Relaxed structures from a DFT study of atomic H adsorbed on fluorinated rutile TiO2(110), with 5.2 terminal F and 5.2 bridging F per nm²

They can include metastable forms and reference structures, such as a clean host or a free molecule. Learned potentials proposed many of the starting structures, and made any amorphous part.

A slab (F12H13O72Ti36, net moment 1 μB), relaxed in r2SCAN+rVV10 with the first 54 atoms held:
133
Lattice="10.9719 0 0 3.3121 10.4601 0 0 0 28" pbc="T T F"
H 0.694 0.504 5
H 3.074 2.247 5
H 5.455 3.991 5
H 7.835 5.734 5
H 10.216 7.477 5
H 12.597 9.221 5
H 6.2 1.511 5.433
O 2.484 1.582 5.391
O 4.865 3.325 5.391
H 8.581 3.255 5.433
H 10.962 4.998 5.433
O 7.245 5.068 5.391
H 2.371 6.741 5.433
O 9.626 6.812 5.391
H 4.751 8.485 5.433
O 12.007 8.555 5.391
H 7.132 10.228 5.433
O 3.415 10.299 5.391
O 6.676 0.872 6.001
O 9.057 2.615 6.001
O 11.438 4.358 6.001
O 2.846 6.102 6.001
O 5.227 7.845 6.001
O 7.608 9.588 6.001
Ti 0 0 7.27
Ti 5.486 0 7.27
O 9.032 0.152 7.27
O 4.321 1.591 7.27
Ti 2.381 1.743 7.27
Ti 7.867 1.743 7.27
O 11.413 1.895 7.27
O 6.701 3.335 7.27
Ti 4.761 3.487 7.27
Ti 10.247 3.487 7.27
O 2.821 3.639 7.27
O 9.082 5.078 7.27
Ti 1.656 5.23 7.27
Ti 7.142 5.23 7.27
O 5.202 5.382 7.27
O 11.463 6.821 7.27
Ti 4.037 6.973 7.27
Ti 9.523 6.973 7.27
O 7.583 7.125 7.27
O 2.871 8.565 7.27
Ti 6.417 8.717 7.27
Ti 11.903 8.717 7.27
O 9.963 8.869 7.27
O 5.252 10.308 7.27
O 6.676 0.872 8.538
O 9.057 2.615 8.538
O 11.438 4.358 8.538
O 2.846 6.102 8.538
O 5.227 7.845 8.538
O 7.608 9.588 8.538
O 2.404 1.735 9.298
O 4.783 3.478 9.296
O 7.156 5.216 9.306
O 9.544 6.965 9.306
O 11.921 8.706 9.31
O 3.33 10.449 9.297
O 8.624 0.723 10.54
Ti 1.15 0.82 10.503
Ti 6.695 0.86 10.475
O 11.006 2.465 10.534
Ti 3.621 2.629 10.474
Ti 9.069 2.61 10.475
O 2.413 4.205 10.539
Ti 11.454 4.345 10.476
O 4.792 5.951 10.54
Ti 2.86 6.097 10.475
O 7.171 7.695 10.538
Ti 5.244 7.833 10.475
Ti 10.739 7.841 10.525
O 9.553 9.441 10.542
Ti 7.619 9.582 10.476
O 5.691 9.723 10.546
O 4.757 1.006 10.552
O 7.139 2.747 10.553
Ti 6.039 4.4 10.57
O 9.519 4.489 10.55
Ti 8.384 6.118 10.636
O 11.903 6.232 10.555
O 3.312 7.978 10.552
Ti 13.09 9.564 10.669
O 0.025 0.002 11.839
O 2.393 1.737 11.832
O 4.764 3.473 11.843
O 7.155 5.223 11.849
O 9.532 6.965 11.845
O 11.921 8.714 11.849
O 6.711 0.859 12.524
O 9.08 2.601 12.533
O 11.438 4.346 12.524
O 2.87 6.103 12.524
O 5.246 7.836 12.533
O 7.621 9.557 12.524
Ti 2.379 1.72 13.645
Ti 5.472 0.032 13.7
O 4.352 1.535 13.743
Ti 7.922 1.683 13.72
Ti 10.233 3.521 13.722
O 2.8 3.655 13.749
Ti 1.706 5.175 13.701
Ti 4.019 7.012 13.719
Ti 6.468 8.662 13.723
O 9.043 0.176 13.823
O 6.72 3.308 13.839
Ti 4.827 3.51 13.757
O 9.11 5.034 13.818
O 5.205 5.377 13.844
O 11.495 6.8 13.815
O 7.571 7.135 13.823
O 2.921 8.537 13.818
O 9.975 8.876 13.819
O 5.294 10.301 13.849
O 11.441 1.906 13.855
Ti 9.575 6.989 13.927
Ti 11.901 8.69 13.944
Ti 0.051 0.013 13.983
Ti 7.154 5.215 13.984
F 6.681 0.862 15.026
F 9.073 2.605 15.038
F 11.461 4.357 15.029
F 2.859 6.082 15.026
F 5.243 7.835 15.038
F 7.635 9.583 15.028
F 4.551 3.305 15.637
F 2.656 1.916 15.746
F 7.168 5.222 15.734
F 9.52 6.945 15.683
F 11.948 8.721 15.698
F 3.324 10.44 15.733
H 3.47 2.511 15.855

A slab (F12H13O72Ti36, net moment 1 μB), relaxed in r2SCAN+rVV10 with the first 54 atoms held:
133
Lattice="10.9719 0 0 3.3121 10.4601 0 0 0 28" pbc="T T F"
H 0.694 0.504 5
H 3.074 2.247 5
H 5.455 3.991 5
H 7.835 5.734 5
H 10.216 7.477 5
H 12.597 9.221 5
H 6.2 1.511 5.433
O 2.484 1.582 5.391
O 4.865 3.325 5.391
H 8.581 3.255 5.433
H 10.962 4.998 5.433
O 7.245 5.068 5.391
H 2.371 6.741 5.433
O 9.626 6.812 5.391
H 4.751 8.485 5.433
O 12.007 8.555 5.391
H 7.132 10.228 5.433
O 3.415 10.299 5.391
O 6.676 0.872 6.001
O 9.057 2.615 6.001
O 11.438 4.358 6.001
O 2.846 6.102 6.001
O 5.227 7.845 6.001
O 7.608 9.588 6.001
Ti 0 0 7.27
Ti 5.486 0 7.27
O 9.032 0.152 7.27
O 4.321 1.591 7.27
Ti 2.381 1.743 7.27
Ti 7.867 1.743 7.27
O 11.413 1.895 7.27
O 6.701 3.335 7.27
Ti 4.761 3.487 7.27
Ti 10.247 3.487 7.27
O 2.821 3.639 7.27
O 9.082 5.078 7.27
Ti 1.656 5.23 7.27
Ti 7.142 5.23 7.27
O 5.202 5.382 7.27
O 11.463 6.821 7.27
Ti 4.037 6.973 7.27
Ti 9.523 6.973 7.27
O 7.583 7.125 7.27
O 2.871 8.565 7.27
Ti 6.417 8.717 7.27
Ti 11.903 8.717 7.27
O 9.963 8.869 7.27
O 5.252 10.308 7.27
O 6.676 0.872 8.538
O 9.057 2.615 8.538
O 11.438 4.358 8.538
O 2.846 6.102 8.538
O 5.227 7.845 8.538
O 7.608 9.588 8.538
O 2.397 1.731 9.298
O 4.783 3.479 9.297
O 7.164 5.222 9.31
O 9.541 6.962 9.306
O 11.929 8.712 9.306
O 3.33 10.449 9.296
O 8.623 0.723 10.541
Ti 1.175 0.838 10.475
Ti 6.69 0.857 10.475
O 4.756 1.005 10.546
O 11.005 2.463 10.539
Ti 3.645 2.648 10.5
Ti 9.064 2.607 10.475
O 2.412 4.206 10.533
Ti 11.453 4.344 10.476
O 4.791 5.951 10.54
Ti 2.855 6.095 10.475
Ti 8.34 6.086 10.524
O 7.172 7.697 10.542
Ti 5.24 7.829 10.475
O 9.555 9.441 10.538
Ti 7.617 9.582 10.476
O 7.138 2.746 10.552
O 9.521 4.489 10.554
O 11.903 6.234 10.55
Ti 10.694 7.81 10.636
O 3.31 7.978 10.553
Ti 13.04 9.528 10.572
O 5.689 9.723 10.552
Ti 5.988 4.364 10.671
O 0.027 0.004 11.843
O 2.397 1.74 11.832
O 4.766 3.474 11.839
O 7.153 5.223 11.849
O 9.542 6.972 11.845
O 11.919 8.713 11.849
O 6.69 0.86 12.533
O 9.06 2.602 12.524
O 11.46 4.364 12.523
O 2.864 6.085 12.533
O 5.24 7.818 12.524
O 7.644 9.575 12.523
Ti 2.416 1.748 13.644
Ti 7.846 1.782 13.719
O 11.416 1.931 13.75
Ti 10.295 3.433 13.701
Ti 12.611 5.263 13.722
Ti 4.088 6.912 13.719
Ti 6.402 8.75 13.7
O 5.308 10.271 13.744
Ti 8.846 10.404 13.723
O 9.048 0.158 13.843
O 4.327 1.559 13.85
O 6.725 3.29 13.817
O 9.105 5.05 13.814
O 5.188 5.388 13.823
O 11.508 6.791 13.817
O 7.585 7.126 13.819
O 2.904 8.549 13.838
O 9.97 8.892 13.822
Ti 14.254 10.416 13.759
O 2.814 3.625 13.855
Ti 7.18 5.235 13.944
Ti 9.505 6.938 13.927
Ti 4.745 3.452 13.982
Ti 11.927 8.711 13.983
F 6.692 0.863 15.038
F 9.084 2.606 15.026
F 11.443 4.345 15.029
F 2.862 6.093 15.038
F 5.247 7.846 15.026
F 7.616 9.57 15.029
F 0.248 0.154 15.637
F 2.146 1.544 15.748
F 4.789 3.479 15.732
F 7.137 5.199 15.697
F 9.564 6.976 15.683
F 11.916 8.698 15.733
H 1.334 0.949 15.857
